Hexagonal Ta2VCo3 from first principles

This crystal was modelled from Ta2VFe3 (P63/mmc; itself a constructed crystal) by replacing Fe by Co.

Method
Structure relaxed by r2SCAN in the program VASP. Relaxed separately: PBEsol (GPAW) and the machine-learned potential MACE-MPA-0.

Computing times, on virtual CPUs of a shared Intel Xeon server
Method | k-points | One run
r2SCAN (VASP) | 8×8×4 | not given
PBEsol (GPAW) | 8×8×4 | 3.7 min on 4 CPUs
MACE-MPA-0 | n/a | under 1 s on 1 CPU
One run is the wall time to compute the 12-atom cell from scratch, at fixed geometry with those k-points, plus any analysis of its bands, orbitals and charges, which differs between methods.

The properties listed below are for a state with no moment on Co. The density of states is a broadened average over interpolated bands, and can be 20% or more from the value at the Fermi level itself.

Structure
The crystal is hexagonal (P63/mmc). Its primitive cell in extended XYZ format, in Å:
12
Lattice="4.8655 0 0 -2.4327 4.2136 0 0 0 7.5712" pbc="T T T"
V 0 0 0
V 0 0 3.786
Co 2.433 2.765 1.893
Co 0 1.449 5.678
Co -1.178 3.489 5.678
Co 3.611 0.724 1.893
Co 1.255 0.724 1.893
Co 1.178 3.489 5.678
Ta 0 2.809 0.472
Ta 2.433 1.405 7.099
Ta 2.433 1.405 4.258
Ta 0 2.809 3.313

Properties
Property | Method and value
Formation energy (eV/atom) | r2SCAN gives −0.186, PBEsol gives −0.322, MACE-MPA-0 gives −0.293
Volume per atom (Å³) | r2SCAN gives 12.93, PBEsol gives 12.81, MACE-MPA-0 gives 13.22
Bulk modulus (GPa) | MACE-MPA-0 gives 214
Density of states within 0.4 eV of E_F (states/eV per atom) | r2SCAN gives 1.08, PBEsol gives 1.16

It has no band gap in r2SCAN, and the states at the Fermi level are mainly Co d and Ta d.

Stability
At 0 K, MACE-MPA-0 finds no imaginary vibration in a supercell of 48 atoms.